Relaxed surfaces of Ba6Nd2YMo3O18 (C2/m)

Miller indices refer to the conventional cell with roughly a = 19.1 Å, b = 8.7 Å, c = 6.1 Å, beta = 108.4°. A slab's termination, or an adsorbate's site, needn't be the most stable one. Unless it was free, the lattice is the bulk crystal's, which may come from another functional.

A (100) slab (12 Ba, 6 Mo, 4 Nd, 36 O and 2 Y atoms), relaxed in r2SCAN+U with the first 18 atoms held:
60
Lattice="8.6401 0 0 0 11.941 0 0 0 24.6109" pbc="T T F"
O 8.635 0.868 7.048
O 4.316 4.253 6.993
O 8.635 6.764 7.038
O 4.316 10.261 6.955
Nd 8.635 2.853 7.874
Nd 8.635 8.798 7.853
Ba 2.109 5.964 8.166
Ba 6.52 5.964 8.165
Ba 2.096 11.907 8.168
Ba 6.534 11.907 8.168
O 2.288 9.029 8.275
O 6.343 9.027 8.276
Mo 4.315 9.138 8.305
O 2.269 3.074 8.358
O 6.361 3.072 8.359
Mo 4.315 3.156 8.363
O 4.314 1.308 8.993
O 4.314 7.289 8.983
O 8.636 4.906 9.611
O 8.635 10.86 9.587
O 8.636 1.721 9.828
O 8.635 7.7 9.811
O 4.316 4.237 9.919
O 4.316 10.216 9.867
O 2.066 0.141 11.059
Y 4.315 0.148 11.061
O 6.564 0.142 11.058
Mo 8.635 0.153 11.062
Ba 1.95 3.137 11.072
Ba 6.679 3.136 11.073
O 2.068 6.132 11.068
Y 4.315 6.125 11.064
O 6.563 6.133 11.067
Mo 8.634 6.131 11.066
Ba 1.958 9.105 11.054
Ba 6.672 9.106 11.054
O 4.314 2.023 12.244
O 4.314 8.005 12.233
O 8.633 4.56 12.313
O 8.634 10.512 12.293
O 8.635 1.366 12.526
O 8.637 7.353 12.526
O 4.316 10.926 13.142
O 4.315 4.953 13.151
Mo 4.314 3.103 13.804
O 2.278 3.181 13.825
O 6.351 3.18 13.825
Mo 4.315 9.076 13.796
O 2.28 9.154 13.81
O 6.35 9.153 13.81
Ba 2.115 0.322 13.971
Ba 6.516 0.322 13.97
Ba 2.113 6.294 13.97
Ba 6.517 6.294 13.97
Nd 8.635 9.426 14.248
Nd 8.634 3.463 14.263
O 8.634 5.465 15.094
O 8.635 11.429 15.082
O 4.313 1.979 15.157
O 4.314 7.955 15.15

A (100) slab with OH added as an adsorbate (12 Ba, 1 H, 6 Mo, 4 Nd, 37 O and 2 Y atoms, net moment 1 μB), relaxed in r2SCAN+U with the first 18 atoms held:
62
Lattice="8.6401 0 0 0 11.941 0 0 0 24.6109" pbc="T T F"
O 8.635 0.868 7.048
O 4.316 4.253 6.993
O 8.635 6.764 7.038
O 4.316 10.261 6.955
Nd 8.635 2.853 7.874
Nd 8.635 8.798 7.853
Ba 2.109 5.964 8.166
Ba 6.52 5.964 8.165
Ba 2.096 11.907 8.168
Ba 6.534 11.907 8.168
O 2.288 9.029 8.275
O 6.343 9.027 8.276
Mo 4.315 9.138 8.305
O 2.269 3.074 8.358
O 6.361 3.072 8.359
Mo 4.315 3.156 8.363
O 4.314 1.308 8.993
O 4.314 7.289 8.983
O 8.634 4.896 9.606
O 8.635 10.873 9.567
O 8.635 7.701 9.8
O 8.636 1.643 9.877
O 4.316 4.25 9.884
O 4.316 10.236 9.862
O 2.06 6.136 11.042
Y 4.314 6.128 11.044
O 6.569 6.138 11.042
Ba 1.969 9.045 11.04
Ba 6.66 9.044 11.04
O 1.986 0.152 11.056
Y 4.315 0.19 11.091
O 6.644 0.154 11.055
Mo 8.635 0.162 11.076
Mo 8.634 6.128 11.086
Ba 2.026 3.22 11.155
Ba 6.603 3.219 11.155
O 8.633 10.581 12.228
O 4.313 1.991 12.294
O 8.633 4.55 12.318
O 4.313 7.986 12.268
O 8.635 1.354 12.547
O 8.636 7.378 12.494
O 4.315 4.806 12.809
O 4.317 10.959 13.092
Mo 4.314 9.126 13.779
O 2.276 9.208 13.761
O 6.352 9.202 13.762
Mo 4.314 3.137 13.949
O 2.269 3.178 13.905
O 6.359 3.175 13.906
Ba 2.137 0.334 14.028
Ba 6.493 0.336 14.027
Ba 2.277 6.189 14.113
Ba 6.353 6.19 14.111
Nd 8.634 9.359 14.225
Nd 8.634 3.504 14.301
O 4.313 1.772 15.087
O 8.634 5.515 15.092
O 8.634 11.358 15.06
O 4.312 8.118 15.208
O 4.316 4.722 15.384
H 4.317 4.38 16.283

A (100) slab with OH added as an adsorbate (12 Ba, 1 H, 6 Mo, 4 Nd, 37 O and 2 Y atoms, net moment 1 μB), relaxed in r2SCAN+U with the first 18 atoms held:
62
Lattice="8.6401 0 0 0 11.941 0 0 0 24.6109" pbc="T T F"
O 8.635 0.868 7.048
O 4.316 4.253 6.993
O 8.635 6.764 7.038
O 4.316 10.261 6.955
Nd 8.635 2.853 7.874
Nd 8.635 8.798 7.853
Ba 2.109 5.964 8.166
Ba 6.52 5.964 8.165
Ba 2.096 11.907 8.168
Ba 6.534 11.907 8.168
O 2.288 9.029 8.275
O 6.343 9.027 8.276
Mo 4.315 9.138 8.305
O 2.269 3.074 8.358
O 6.361 3.072 8.359
Mo 4.315 3.156 8.363
O 4.314 1.308 8.993
O 4.314 7.289 8.983
O 8.635 4.939 9.642
O 8.635 10.842 9.595
O 8.636 1.716 9.843
O 8.636 7.716 9.824
O 4.315 4.253 9.887
O 4.315 10.205 9.873
O 2.059 0.134 11.049
O 6.571 0.134 11.048
Y 4.315 6.089 11.041
Ba 1.937 9.1 11.008
Ba 6.694 9.1 11.008
Y 4.315 0.194 11.055
Mo 8.635 0.162 11.06
Ba 1.999 3.163 11.122
Ba 6.631 3.163 11.121
Mo 8.635 6.14 11.124
O 2.068 6.169 11.093
O 6.562 6.169 11.092
O 4.315 8.053 12.243
O 4.315 1.985 12.292
O 8.634 4.548 12.346
O 8.635 10.47 12.297
O 8.635 1.333 12.548
O 8.634 7.38 12.567
O 4.315 4.811 12.832
O 4.315 10.901 13.102
Mo 4.315 9.069 13.729
Mo 4.315 3.107 13.94
O 2.273 3.158 13.893
O 6.356 3.158 13.894
O 2.418 9.289 13.91
O 6.211 9.289 13.911
Ba 2.145 0.326 13.966
Ba 6.484 0.327 13.966
Ba 2.239 6.052 14.146
Ba 6.391 6.052 14.146
Nd 8.634 9.401 14.231
Nd 8.635 3.391 14.288
O 4.314 1.746 15.08
O 4.315 7.936 15.08
O 8.635 11.368 15.083
O 8.635 5.373 15.151
O 4.315 4.666 15.412
H 4.317 4.296 16.298

A (100) slab with OH added as an adsorbate (12 Ba, 1 H, 6 Mo, 4 Nd, 37 O and 2 Y atoms, net moment 1 μB), relaxed in r2SCAN+U with the first 18 atoms held:
62
Lattice="8.6401 0 0 0 11.941 0 0 0 24.6109" pbc="T T F"
O 8.635 0.868 7.048
O 4.316 4.253 6.993
O 8.635 6.764 7.038
O 4.316 10.261 6.955
Nd 8.635 2.853 7.874
Nd 8.635 8.798 7.853
Ba 2.109 5.964 8.166
Ba 6.52 5.964 8.165
Ba 2.096 11.907 8.168
Ba 6.534 11.907 8.168
O 2.288 9.029 8.275
O 6.343 9.027 8.276
Mo 4.315 9.138 8.305
O 2.269 3.074 8.358
O 6.361 3.072 8.359
Mo 4.315 3.156 8.363
O 4.314 1.308 8.993
O 4.314 7.289 8.983
O 8.635 4.929 9.589
O 8.635 10.847 9.59
O 8.636 1.724 9.833
O 8.636 7.646 9.845
O 4.316 4.275 9.877
O 4.316 10.209 9.871
Y 4.315 6.137 11.049
O 1.98 6.151 11.033
O 6.65 6.153 11.031
O 2.062 0.146 11.052
O 6.568 0.148 11.051
Y 4.315 0.185 11.081
Mo 8.635 0.163 11.061
Ba 2.015 3.125 11.097
Ba 6.615 3.125 11.097
Mo 8.635 6.131 11.097
Ba 1.967 9.129 11.086
Ba 6.663 9.128 11.086
O 8.634 4.62 12.249
O 4.315 2.019 12.273
O 4.314 7.966 12.281
O 8.634 10.511 12.289
O 8.635 1.384 12.523
O 8.635 7.35 12.515
O 4.316 4.862 12.812
O 4.316 10.919 13.118
Mo 4.315 9.096 13.809
O 2.284 9.16 13.804
O 6.346 9.157 13.805
O 2.264 3.221 13.857
Mo 4.315 3.151 13.916
O 6.366 3.219 13.86
Ba 2.126 0.319 13.972
Ba 6.504 0.32 13.972
Ba 2.291 6.192 14.181
Ba 6.338 6.191 14.182
Nd 8.634 9.402 14.245
Nd 8.635 3.456 14.274
O 4.313 1.809 15.067
O 8.635 5.452 15.072
O 8.635 11.409 15.079
O 4.314 8.07 15.232
O 4.313 4.714 15.397
H 4.313 4.34 16.282

A (100) slab with O added as an adsorbate (12 Ba, 6 Mo, 4 Nd, 37 O and 2 Y atoms), relaxed in r2SCAN+U with the first 18 atoms held:
61
Lattice="8.6401 0 0 0 11.941 0 0 0 24.6109" pbc="T T F"
O 8.635 0.868 7.048
O 4.316 4.253 6.993
O 8.635 6.764 7.038
O 4.316 10.261 6.955
Nd 8.635 2.853 7.874
Nd 8.635 8.798 7.853
Ba 2.109 5.964 8.166
Ba 6.52 5.964 8.165
Ba 2.096 11.907 8.168
Ba 6.534 11.907 8.168
O 2.288 9.029 8.275
O 6.343 9.027 8.276
Mo 4.315 9.138 8.305
O 2.269 3.074 8.358
O 6.361 3.072 8.359
Mo 4.315 3.156 8.363
O 4.314 1.308 8.993
O 4.314 7.289 8.983
O 8.634 10.796 9.542
O 8.634 4.919 9.651
O 8.635 7.69 9.804
O 8.635 1.662 9.893
O 4.315 4.272 9.862
O 4.315 10.217 9.872
Y 4.314 6.103 11.03
Ba 1.926 9.129 10.966
Ba 6.702 9.128 10.966
O 2.055 0.156 11.076
Y 4.314 0.244 11.08
O 6.573 0.157 11.075
Mo 8.634 0.194 11.067
Mo 8.634 6.144 11.11
O 2.06 6.178 11.095
O 6.569 6.179 11.094
Ba 2.058 3.187 11.181
Ba 6.571 3.187 11.181
O 4.314 8.077 12.208
O 4.314 2.009 12.338
O 8.633 10.585 12.265
O 8.633 4.568 12.363
O 8.634 7.41 12.545
O 8.634 1.47 12.631
O 4.315 4.792 12.738
O 4.314 10.918 13.134
Mo 4.314 9.089 13.695
O 2.401 9.281 13.845
O 6.226 9.279 13.847
O 2.348 3.209 13.946
O 6.279 3.208 13.947
Ba 2.145 0.351 13.963
Ba 6.483 0.352 13.963
Mo 4.314 3.211 14.138
Ba 2.23 6.091 14.094
Ba 6.398 6.091 14.094
Nd 8.633 9.397 14.216
Nd 8.635 3.394 14.272
O 4.313 1.673 15.043
O 8.634 5.405 15.103
O 4.313 7.966 15.058
O 8.634 11.334 15.077
O 4.314 4.522 15.318

A (100) slab with O added as an adsorbate (12 Ba, 6 Mo, 4 Nd, 37 O and 2 Y atoms), relaxed in r2SCAN+U with the first 18 atoms held:
61
Lattice="8.6401 0 0 0 11.941 0 0 0 24.6109" pbc="T T F"
O 8.635 0.868 7.048
O 4.316 4.253 6.993
O 8.635 6.764 7.038
O 4.316 10.261 6.955
Nd 8.635 2.853 7.874
Nd 8.635 8.798 7.853
Ba 2.109 5.964 8.166
Ba 6.52 5.964 8.165
Ba 2.096 11.907 8.168
Ba 6.534 11.907 8.168
O 2.288 9.029 8.275
O 6.343 9.027 8.276
Mo 4.315 9.138 8.305
O 2.269 3.074 8.358
O 6.361 3.072 8.359
Mo 4.315 3.156 8.363
O 4.314 1.308 8.993
O 4.314 7.289 8.983
O 8.634 4.907 9.611
O 8.635 10.883 9.579
O 8.635 7.702 9.81
O 8.636 1.651 9.881
O 4.315 4.27 9.861
O 4.316 10.234 9.861
Y 4.314 6.13 11.04
Ba 1.972 9.059 11.042
Ba 6.658 9.059 11.042
O 1.983 0.161 11.064
Y 4.315 0.22 11.108
O 6.647 0.162 11.063
Mo 8.635 0.178 11.078
O 2.056 6.144 11.054
O 6.573 6.144 11.053
Mo 8.634 6.126 11.085
Ba 2.084 3.216 11.168
Ba 6.546 3.216 11.168
O 8.634 10.584 12.231
O 4.314 1.981 12.31
O 8.634 4.524 12.324
O 4.314 7.978 12.267
O 8.634 7.35 12.525
O 8.635 1.364 12.559
O 4.315 4.763 12.733
O 4.315 10.92 13.085
Mo 4.314 9.099 13.787
O 2.274 9.182 13.778
O 6.354 9.181 13.778
O 2.344 3.187 13.932
O 6.284 3.186 13.933
Ba 2.172 0.328 14.019
Ba 6.458 0.328 14.018
Mo 4.315 3.235 14.136
Ba 2.255 6.206 14.066
Ba 6.374 6.206 14.066
Nd 8.634 9.391 14.237
Nd 8.635 3.473 14.283
O 4.314 1.68 15.032
O 8.634 5.464 15.07
O 8.634 11.383 15.055
O 4.314 8.051 15.191
O 4.314 4.524 15.327

A (100) slab with O added as an adsorbate (12 Ba, 6 Mo, 4 Nd, 37 O and 2 Y atoms, net moment 2 μB), relaxed in r2SCAN+U with the first 18 atoms held:
61
Lattice="8.6401 0 0 0 11.941 0 0 0 24.6109" pbc="T T F"
O 8.635 0.868 7.048
O 4.316 4.253 6.993
O 8.635 6.764 7.038
O 4.316 10.261 6.955
Nd 8.635 2.853 7.874
Nd 8.635 8.798 7.853
Ba 2.109 5.964 8.166
Ba 6.52 5.964 8.165
Ba 2.096 11.907 8.168
Ba 6.534 11.907 8.168
O 2.288 9.029 8.275
O 6.343 9.027 8.276
Mo 4.315 9.138 8.305
O 2.269 3.074 8.358
O 6.361 3.072 8.359
Mo 4.315 3.156 8.363
O 4.314 1.308 8.993
O 4.314 7.289 8.983
O 8.635 10.785 9.543
O 8.632 4.911 9.597
O 8.636 7.625 9.833
O 8.636 1.659 9.875
O 4.315 4.295 9.852
O 4.316 10.223 9.865
Y 4.319 6.149 11.04
O 1.972 6.155 11.036
O 6.656 6.156 11.037
Ba 1.962 9.164 11.037
Ba 6.67 9.16 11.037
O 2.059 0.177 11.071
Y 4.316 0.235 11.105
O 6.572 0.179 11.07
Mo 8.635 0.195 11.068
Mo 8.639 6.136 11.088
Ba 2.078 3.151 11.159
Ba 6.556 3.154 11.156
O 4.312 8 12.24
O 4.315 2.049 12.317
O 8.635 4.628 12.265
O 8.635 10.634 12.266
O 8.633 7.372 12.503
O 8.636 1.522 12.614
O 4.312 4.845 12.723
O 4.315 10.927 13.099
Mo 4.315 9.113 13.771
O 2.274 9.18 13.771
O 6.356 9.18 13.77
O 2.347 3.267 13.917
O 6.283 3.266 13.914
Ba 2.132 0.345 13.966
Ba 6.499 0.345 13.963
Mo 4.316 3.252 14.119
Ba 2.289 6.213 14.142
Ba 6.348 6.216 14.133
Nd 8.636 3.444 14.248
Nd 8.635 9.402 14.248
O 4.315 1.716 15.021
O 8.636 5.463 15.024
O 8.634 11.381 15.077
O 4.316 8.049 15.173
O 4.317 4.555 15.311

A (100) slab (12 Ba, 6 Mo, 4 Nd, 36 O and 2 Y atoms, net moment 2 μB), relaxed in r2SCAN+U with the first 18 atoms held:
60
Lattice="8.6401 0 0 0 11.941 0 0 0 24.6109" pbc="T T F"
O 8.635 0.868 7.048
O 4.316 4.253 6.993
O 8.635 6.764 7.038
O 4.316 10.261 6.955
Nd 8.635 2.853 7.874
Nd 8.635 8.798 7.853
Ba 2.109 5.964 8.166
Ba 6.52 5.964 8.165
Ba 2.096 11.907 8.168
Ba 6.534 11.907 8.168
O 2.288 9.029 8.275
O 6.343 9.027 8.276
Mo 4.315 9.138 8.305
O 2.269 3.074 8.358
O 6.361 3.072 8.359
Mo 4.315 3.156 8.363
O 4.314 1.308 8.993
O 4.314 7.289 8.983
O 8.634 4.89 9.614
O 8.635 10.872 9.581
O 8.635 7.694 9.797
O 8.636 1.651 9.88
O 4.315 4.249 9.887
O 4.316 10.249 9.851
O 2.052 6.14 11.048
O 6.577 6.141 11.047
Ba 1.967 9.078 11.028
Ba 6.662 9.077 11.028
O 1.986 0.158 11.057
Y 4.315 0.2 11.091
O 6.644 0.159 11.056
Mo 8.635 0.173 11.089
Y 4.314 6.108 11.072
Mo 8.634 6.124 11.063
Ba 2.031 3.199 11.174
Ba 6.599 3.199 11.174
O 4.314 2.042 12.207
O 4.314 8.037 12.187
O 8.634 10.588 12.242
O 8.634 4.565 12.345
O 8.634 7.371 12.503
O 8.635 1.36 12.552
O 4.315 4.934 12.915
O 4.315 10.914 13.063
Mo 4.314 9.082 13.752
O 2.274 9.172 13.768
O 6.354 9.171 13.769
Ba 2.169 6.241 13.943
Ba 6.46 6.242 13.942
Mo 4.315 3.027 13.98
O 2.279 3.171 13.987
O 6.349 3.17 13.987
Ba 2.162 0.306 14.068
Ba 6.467 0.306 14.067
Nd 8.634 9.371 14.244
Nd 8.635 3.494 14.34
O 4.314 1.547 15.073
O 8.634 5.514 15.095
O 4.314 7.945 15.098
O 8.634 11.343 15.095

A (100) slab with O2H added as an adsorbate (12 Ba, 1 H, 6 Mo, 4 Nd, 38 O and 2 Y atoms, net moment 1 μB), relaxed in r2SCAN+U with the first 18 atoms held:
63
Lattice="8.6401 0 0 0 11.941 0 0 0 24.6109" pbc="T T F"
O 8.635 0.868 7.048
O 4.316 4.253 6.993
O 8.635 6.764 7.038
O 4.316 10.261 6.955
Nd 8.635 2.853 7.874
Nd 8.635 8.798 7.853
Ba 2.109 5.964 8.166
Ba 6.52 5.964 8.165
Ba 2.096 11.907 8.168
Ba 6.534 11.907 8.168
O 2.288 9.029 8.275
O 6.343 9.027 8.276
Mo 4.315 9.138 8.305
O 2.269 3.074 8.358
O 6.361 3.072 8.359
Mo 4.315 3.156 8.363
O 4.314 1.308 8.993
O 4.314 7.289 8.983
O 8.634 4.897 9.603
O 8.635 10.873 9.581
O 8.627 7.7 9.796
O 8.635 1.652 9.873
O 4.316 4.248 9.884
O 4.316 10.234 9.866
O 1.986 0.158 11.049
O 2.056 6.147 11.036
O 6.571 6.13 11.042
Ba 1.968 9.059 11.039
Ba 6.657 9.051 11.047
Y 4.315 0.203 11.093
O 6.645 0.163 11.056
Mo 8.637 0.167 11.076
Y 4.315 6.118 11.055
Mo 8.629 6.127 11.071
Ba 2.041 3.207 11.167
Ba 6.601 3.205 11.157
O 8.634 10.595 12.239
O 4.298 2.01 12.278
O 0.017 4.557 12.325
O 4.316 7.943 12.318
O 0.005 1.367 12.548
O 8.633 7.378 12.491
O 4.291 4.797 12.82
O 4.31 10.954 13.057
O 2.269 9.206 13.742
O 6.36 9.227 13.744
Mo 4.313 9.138 13.793
O 6.36 3.178 13.906
Ba 2.133 0.312 14.014
Ba 6.499 0.303 14.013
Mo 4.336 3.116 13.991
O 2.291 3.206 13.987
Ba 2.178 6.23 13.99
Ba 6.358 6.2 14.091
Nd 8.631 9.356 14.247
Nd 8.639 3.506 14.31
O 4.308 1.65 15.003
O 8.603 5.536 15.064
O 8.637 11.344 15.075
O 4.327 8.254 15.283
O 4.675 4.461 15.513
O 3.504 5.072 16.166
H 3.216 4.348 16.735

A (100) slab with O2H added as an adsorbate (12 Ba, 1 H, 6 Mo, 4 Nd, 38 O and 2 Y atoms, net moment 1 μB), relaxed in r2SCAN+U with the first 18 atoms held:
63
Lattice="8.6401 0 0 0 11.941 0 0 0 24.6109" pbc="T T F"
O 8.635 0.868 7.048
O 4.316 4.253 6.993
O 8.635 6.764 7.038
O 4.316 10.261 6.955
Nd 8.635 2.853 7.874
Nd 8.635 8.798 7.853
Ba 2.109 5.964 8.166
Ba 6.52 5.964 8.165
Ba 2.096 11.907 8.168
Ba 6.534 11.907 8.168
O 2.288 9.029 8.275
O 6.343 9.027 8.276
Mo 4.315 9.138 8.305
O 2.269 3.074 8.358
O 6.361 3.072 8.359
Mo 4.315 3.156 8.363
O 4.314 1.308 8.993
O 4.314 7.289 8.983
O 8.638 4.868 9.628
O 8.634 10.813 9.558
O 0.005 7.674 9.791
O 8.634 1.669 9.897
O 4.315 4.246 9.886
O 4.315 10.236 9.865
O 2.055 6.133 11.045
Y 4.315 6.132 11.031
O 6.579 6.149 11.026
Ba 1.951 9.106 11.016
Ba 6.684 9.112 11.012
O 2.065 0.2 11.089
Y 4.312 0.182 11.071
O 6.564 0.194 11.086
Mo 8.632 0.188 11.087
Ba 1.986 3.198 11.125
Ba 6.631 3.193 11.122
Mo 8.636 6.138 11.069
O 4.321 7.997 12.244
O 4.314 2.11 12.301
O 8.606 4.562 12.346
O 0 10.642 12.29
O 8.638 7.382 12.495
O 8.621 1.506 12.666
O 4.335 4.827 12.802
O 4.317 10.943 13.078
Mo 4.32 9.12 13.763
O 2.28 9.199 13.758
O 6.364 9.206 13.757
Mo 4.31 3.097 13.926
Ba 2.069 0.247 13.971
Ba 6.562 0.237 13.979
O 2.392 3.294 13.99
Ba 2.275 6.224 14.024
Ba 6.432 6.259 13.969
O 6.197 3.317 14.05
Nd 8.629 3.503 14.298
Nd 0.005 9.306 14.252
O 4.314 1.621 14.919
O 0.035 5.527 15.048
O 0 11.271 15.123
O 4.323 8.065 15.169
O 4.037 4.455 15.506
O 5.257 4.92 16.174
H 4.866 5.438 16.889

A (100) slab with O2H added as an adsorbate (12 Ba, 1 H, 6 Mo, 4 Nd, 38 O and 2 Y atoms, net moment 1 μB), relaxed in r2SCAN+U with the first 18 atoms held:
63
Lattice="8.6401 0 0 0 11.941 0 0 0 24.6109" pbc="T T F"
O 8.635 0.868 7.048
O 4.316 4.253 6.993
O 8.635 6.764 7.038
O 4.316 10.261 6.955
Nd 8.635 2.853 7.874
Nd 8.635 8.798 7.853
Ba 2.109 5.964 8.166
Ba 6.52 5.964 8.165
Ba 2.096 11.907 8.168
Ba 6.534 11.907 8.168
O 2.288 9.029 8.275
O 6.343 9.027 8.276
Mo 4.315 9.138 8.305
O 2.269 3.074 8.358
O 6.361 3.072 8.359
Mo 4.315 3.156 8.363
O 4.314 1.308 8.993
O 4.314 7.289 8.983
O 8.634 4.921 9.646
O 8.632 10.849 9.611
O 8.631 7.707 9.828
O 8.637 1.721 9.852
O 4.317 4.245 9.887
O 4.319 10.211 9.866
Ba 1.936 9.108 11.005
Ba 6.691 9.106 11.007
O 2.057 0.144 11.053
Y 4.315 0.188 11.056
O 6.575 0.158 11.06
Mo 8.636 0.171 11.08
Ba 2.012 3.161 11.103
Ba 6.623 3.162 11.106
Y 4.316 6.079 11.056
Mo 8.634 6.135 11.119
O 2.059 6.166 11.068
O 6.573 6.164 11.082
O 4.312 8.067 12.207
O 4.298 1.997 12.278
O 8.63 10.468 12.31
O 0.012 4.514 12.356
O 0.009 1.35 12.569
O 0.006 7.351 12.58
O 4.298 4.892 12.841
O 4.319 10.842 13.017
Mo 4.315 9.038 13.715
O 2.43 9.284 13.945
Ba 2.193 0.267 14
Ba 6.446 0.271 14.003
Mo 4.327 3.063 13.952
O 2.401 3.231 14.034
O 6.262 3.204 13.966
O 6.198 9.278 13.954
Ba 2.216 6.091 14.111
Ba 6.363 6.065 14.177
Nd 0 3.384 14.294
Nd 8.632 9.398 14.253
O 4.308 1.457 14.927
O 4.309 7.825 15.008
O 8.635 11.339 15.12
O 8.622 5.327 15.153
O 4.672 4.39 15.61
O 3.479 4.878 16.303
H 3.214 4.088 16.79

A (100) slab with O2H added as an adsorbate (12 Ba, 1 H, 6 Mo, 4 Nd, 38 O and 2 Y atoms, net moment 1 μB), relaxed in r2SCAN+U with the first 18 atoms held:
63
Lattice="8.6401 0 0 0 11.941 0 0 0 24.6109" pbc="T T F"
O 8.635 0.868 7.048
O 4.316 4.253 6.993
O 8.635 6.764 7.038
O 4.316 10.261 6.955
Nd 8.635 2.853 7.874
Nd 8.635 8.798 7.853
Ba 2.109 5.964 8.166
Ba 6.52 5.964 8.165
Ba 2.096 11.907 8.168
Ba 6.534 11.907 8.168
O 2.288 9.029 8.275
O 6.343 9.027 8.276
Mo 4.315 9.138 8.305
O 2.269 3.074 8.358
O 6.361 3.072 8.359
Mo 4.315 3.156 8.363
O 4.314 1.308 8.993
O 4.314 7.289 8.983
O 8.63 4.937 9.642
O 8.633 10.841 9.599
O 8.638 1.718 9.846
O 8.63 7.713 9.824
O 4.318 4.253 9.885
O 4.318 10.213 9.866
O 2.058 0.132 11.047
Ba 1.935 9.107 11.002
Ba 6.692 9.107 11.004
O 6.574 0.144 11.052
Y 4.315 0.202 11.058
Mo 8.637 0.167 11.061
Ba 2.014 3.16 11.139
Ba 6.626 3.159 11.129
Y 4.314 6.076 11.052
Mo 8.633 6.135 11.116
O 2.065 6.167 11.083
O 6.564 6.166 11.102
O 4.313 8.069 12.204
O 4.295 2.001 12.282
O 8.632 10.473 12.305
O 0.007 4.548 12.354
O 0.005 1.339 12.551
O 0.004 7.376 12.569
O 4.296 4.804 12.841
O 4.32 10.881 13.076
Mo 4.314 9.05 13.711
O 6.353 3.147 13.898
O 2.424 9.28 13.916
O 6.208 9.274 13.918
Ba 2.147 0.305 13.957
Ba 6.493 0.3 13.959
Mo 4.334 3.081 13.983
O 2.294 3.178 13.974
Ba 2.181 6.083 14.083
Ba 6.407 6.07 14.123
Nd 8.634 9.394 14.238
Nd 0 3.391 14.306
O 4.307 1.622 15.005
O 4.315 7.857 15.015
O 8.619 5.377 15.14
O 8.637 11.355 15.09
O 4.641 4.414 15.529
O 3.471 4.905 16.268
H 3.212 4.108 16.749

A (100) slab with O2H added as an adsorbate (12 Ba, 1 H, 6 Mo, 4 Nd, 38 O and 2 Y atoms, net moment 1 μB), relaxed in r2SCAN+U with the first 18 atoms held:
63
Lattice="8.6401 0 0 0 11.941 0 0 0 24.6109" pbc="T T F"
O 8.635 0.868 7.048
O 4.316 4.253 6.993
O 8.635 6.764 7.038
O 4.316 10.261 6.955
Nd 8.635 2.853 7.874
Nd 8.635 8.798 7.853
Ba 2.109 5.964 8.166
Ba 6.52 5.964 8.165
Ba 2.096 11.907 8.168
Ba 6.534 11.907 8.168
O 2.288 9.029 8.275
O 6.343 9.027 8.276
Mo 4.315 9.138 8.305
O 2.269 3.074 8.358
O 6.361 3.072 8.359
Mo 4.315 3.156 8.363
O 4.314 1.308 8.993
O 4.314 7.289 8.983
O 8.63 4.898 9.611
O 8.634 10.877 9.576
O 8.63 7.7 9.798
O 8.638 1.65 9.876
O 4.318 4.251 9.883
O 4.317 10.239 9.859
O 2.057 6.141 11.037
Ba 1.967 9.056 11.035
Ba 6.659 9.054 11.041
O 1.987 0.152 11.052
Y 4.319 0.202 11.09
O 6.643 0.166 11.055
Mo 8.639 0.17 11.076
Y 4.316 6.12 11.052
O 6.57 6.136 11.051
Mo 8.633 6.129 11.081
Ba 2.043 3.217 11.175
Ba 6.602 3.214 11.16
O 8.63 10.591 12.235
O 4.298 2.006 12.28
O 0.01 4.555 12.33
O 4.312 7.984 12.26
O 0.006 1.362 12.546
O 8.639 7.379 12.499
O 4.293 4.798 12.821
O 4.32 10.949 13.07
Mo 4.314 9.123 13.771
O 2.273 9.21 13.752
O 6.357 9.205 13.758
O 6.36 3.171 13.907
Ba 2.141 0.32 14.015
Ba 6.499 0.313 14.017
Mo 4.338 3.116 13.989
O 2.291 3.204 13.983
Ba 2.206 6.233 14.03
Ba 6.365 6.212 14.092
Nd 8.634 9.365 14.239
Nd 0.002 3.512 14.32
O 4.307 1.656 15.011
O 8.615 5.53 15.079
O 8.638 11.354 15.069
O 4.315 8.118 15.198
O 4.66 4.467 15.513
O 3.488 5.017 16.208
H 3.229 4.262 16.751

A (100) slab (12 Ba, 6 Mo, 4 Nd, 36 O and 2 Y atoms, net moment 2 μB), relaxed in r2SCAN+U with the first 18 atoms held:
60
Lattice="8.6401 0 0 0 11.941 0 0 0 24.6109" pbc="T T F"
O 8.635 0.868 7.048
O 4.316 4.253 6.993
O 8.635 6.764 7.038
O 4.316 10.261 6.955
Nd 8.635 2.853 7.874
Nd 8.635 8.798 7.853
Ba 2.109 5.964 8.166
Ba 6.52 5.964 8.165
Ba 2.096 11.907 8.168
Ba 6.534 11.907 8.168
O 2.288 9.029 8.275
O 6.343 9.027 8.276
Mo 4.315 9.138 8.305
O 2.269 3.074 8.358
O 6.361 3.072 8.359
Mo 4.315 3.156 8.363
O 4.314 1.308 8.993
O 4.314 7.289 8.983
O 8.635 4.927 9.643
O 8.635 10.835 9.609
O 8.636 1.713 9.848
O 8.636 7.709 9.824
O 4.315 4.251 9.888
O 4.316 10.216 9.862
Ba 1.939 9.129 11
Ba 6.691 9.128 11
O 2.055 0.135 11.053
O 6.575 0.136 11.052
Y 4.315 0.199 11.061
Mo 8.635 0.167 11.078
Ba 2.008 3.137 11.14
Ba 6.622 3.137 11.14
Y 4.315 6.066 11.069
Mo 8.635 6.132 11.095
O 2.058 6.171 11.093
O 6.572 6.171 11.092
O 4.314 2.036 12.205
O 4.315 8.09 12.171
O 8.635 10.468 12.319
O 8.636 4.559 12.369
O 8.635 1.336 12.56
O 8.635 7.37 12.574
O 4.314 4.931 12.913
O 4.315 10.834 13.041
Mo 4.314 9.009 13.712
Ba 2.173 0.286 14.003
Ba 6.457 0.286 14.002
Mo 4.315 3.005 13.972
O 2.286 3.163 13.977
O 6.344 3.164 13.977
Ba 2.133 6.09 13.968
Ba 6.497 6.09 13.968
O 2.436 9.252 13.968
O 6.194 9.252 13.968
Nd 8.635 3.372 14.331
Nd 8.634 9.4 14.258
O 4.315 7.714 14.936
O 4.315 1.511 15.044
O 8.635 11.347 15.119
O 8.635 5.365 15.151
